Relaxed crystal structures

ZnNiWO6 (P42nm), relaxed in r2SCAN+U:
{"group": "P4_2nm", "cell": {"a": 4.548, "c": 8.813}, "sites": [["W", "2a", 0, 0, 0], ["Ni", "2a", 0, 0, 0.3402], ["Zn", "2a", 0, 0, 0.6699], ["O", "4c", 0.3, 0.3, 0.9954], ["O", "4c", 0.2878, 0.2878, 0.3526], ["O", "4c", 0.317, 0.317, 0.6752]]}

AlWO5 (C2/c), relaxed in r2SCAN+U:
{"group": "C2/c", "cell": {"a": 7.587, "b": 7.837, "c": 7.309, "beta": 118.8}, "sites": [["Al", "4b", 0, 0.5, 0], ["W", "4e", 0, 0.1228, 0.25], ["O", "8f", 0.2216, -0.0066, 0.352], ["O", "8f", -0.0122, 0.2579, 0.0517], ["O", "4e", 0, 0.553, 0.25]]}

K3WO5 (C2/c), relaxed in r2SCAN+U:
{"group": "C2/c", "cell": {"a": 14.096, "b": 7.296, "c": 7.545, "beta": 121.91}, "sites": [["K", "4e", 0, 0.7304, 0.25], ["K", "8f", 0.2429, 0.4338, 0.6832], ["W", "4e", 0, 0.2255, 0.25], ["O", "4c", 0.25, 0.25, 0], ["O", "8f", 0.08, 0.367, 0.1844], ["O", "8f", 0.0958, 0.0869, 0.4659]]}

K3WO5 (P4/nmm), relaxed in r2SCAN+U:
{"group": "P4/nmm", "origin": 2, "cell": {"a": 8.088, "c": 5.614}, "sites": [["K", "2c", 0.25, 0.25, 0.4338], ["K", "4d", 0, 0, 0], ["W", "2b", 0.75, 0.25, 0.5], ["O", "2c", 0.25, 0.25, 0.8918], ["O", "8i", 0.25, 0.5708, 0.3154]]}

Na3WO5 (P21/c), relaxed in r2SCAN+U:
{"group": "P2_1/c", "cell": {"a": 8.776, "b": 7.401, "c": 10.048, "beta": 122.87}, "sites": [["Na", "2a", 0, 0, 0], ["Na", "2c", 0, 0, 0.5], ["Na", "4e", 0.2492, 0.2458, 0.4304], ["Na", "4e", 0.4723, 0.0275, 0.7491], ["W", "4e", 0.2546, 0.7466, 0.3772], ["O", "4e", 0.0586, 0.7476, 0.1815], ["O", "4e", 0.2212, 0.2324, 0.6879], ["O", "4e", 0.2571, 0.5537, 0.4846], ["O", "4e", 0.2588, 0.5586, 0.9824], ["O", "4e", 0.4479, 0.7427, 0.3621]]}

ScWO5 (C2/c), relaxed in r2SCAN+U:
{"group": "C2/c", "cell": {"a": 8.246, "b": 7.887, "c": 8.155, "beta": 120.81}, "sites": [["Sc", "4b", 0, 0.5, 0], ["W", "4e", 0, 0.1114, 0.25], ["O", "8f", 0.2084, -0.0148, 0.3405], ["O", "8f", -0.0212, 0.2428, 0.0643], ["O", "4e", 0, 0.5679, 0.25]]}

K3ZnW2O9 (Cmme), relaxed in r2SCAN+U:
{"group": "Cmme", "cell": {"a": 17.492, "b": 7.687, "c": 8.487}, "sites": [["K", "4a", 0.25, 0, 0], ["K", "4b", 0.25, 0, 0.5], ["K", "4d", 0, 0, 0.5], ["Zn", "4c", 0, 0, 0], ["W", "8n", 0.1277, 0.25, 0.2514], ["O", "16o", 0.0889, 0.0578, 0.1679], ["O", "8n", 0.2293, 0.25, 0.2264], ["O", "8n", 0.1105, 0.25, 0.4584], ["O", "4g", 0, 0.25, 0.9268]]}

K3ZnW2O9 (P21/c), relaxed in r2SCAN+U:
{"group": "P2_1/c", "cell": {"a": 8.86, "b": 7.505, "c": 17.005, "beta": 91.46}, "sites": [["K", "4e", 0.0362, 0.737, 0.5182], ["K", "4e", 0.5574, 0.7343, 0.5123], ["K", "4e", 0.3523, 0.545, 0.2472], ["Zn", "4e", -0.025, 0.7483, 0.2386], ["W", "4e", 0.2352, -0.0467, 0.3683], ["W", "4e", 0.268, 0.0141, 0.1409], ["O", "4e", 0.945, 0.0056, 0.2452], ["O", "4e", 0.0938, 0.7859, 0.3572], ["O", "4e", 0.1507, 0.1713, 0.3639], ["O", "4e", 0.3151, 0.9312, 0.4649], ["O", "4e", 0.3771, 0.9239, 0.2977], ["O", "4e", 0.228, 0.2031, 0.2009], ["O", "4e", 0.1769, 0.8086, 0.1661], ["O", "4e", 0.1948, 0.0638, 0.0451], ["O", "4e", 0.4649, -0.0111, 0.1249]]}

K3WO5 (Pnma), relaxed in r2SCAN+U:
{"group": "Pnma", "cell": {"a": 5.74, "b": 8.471, "c": 14.636}, "sites": [["K", "4c", 0.2627, 0.25, 0.4047], ["K", "8d", 0.2384, 0.4819, 0.1727], ["W", "4c", 0.8134, 0.25, 0.5836], ["O", "4c", -0.0025, 0.25, 0.2548], ["O", "4c", 0.1241, 0.25, 0.5832], ["O", "4c", 0.719, 0.25, 0.4675], ["O", "8d", 0.7198, 0.4239, 0.6418]]}

K3WO5 (Cmc21), relaxed in r2SCAN+U:
{"group": "Cmc2_1", "cell": {"a": 8.216, "b": 14.052, "c": 12.631}, "sites": [["K", "4a", 0, 0.0013, 0], ["K", "4a", 0, 0.3217, 0.2555], ["K", "8b", 0.2307, 0.0955, 0.2528], ["K", "8b", 0.2497, 0.2446, 0.002], ["W", "4a", 0, 0.1627, 0.7444], ["W", "4a", 0, 0.4935, 0.9951], ["O", "4a", 0, 0.0407, 0.7832], ["O", "4a", 0, 0.1687, 0.3891], ["O", "4a", 0, 0.1692, 0.604], ["O", "4a", 0, 0.1705, 0.1203], ["O", "4a", 0, 0.3738, 0.042], ["O", "4a", 0, 0.4943, 0.8534], ["O", "8b", 0.1771, 0.4469, 0.5426], ["O", "8b", 0.1779, 0.2204, 0.7931]]}
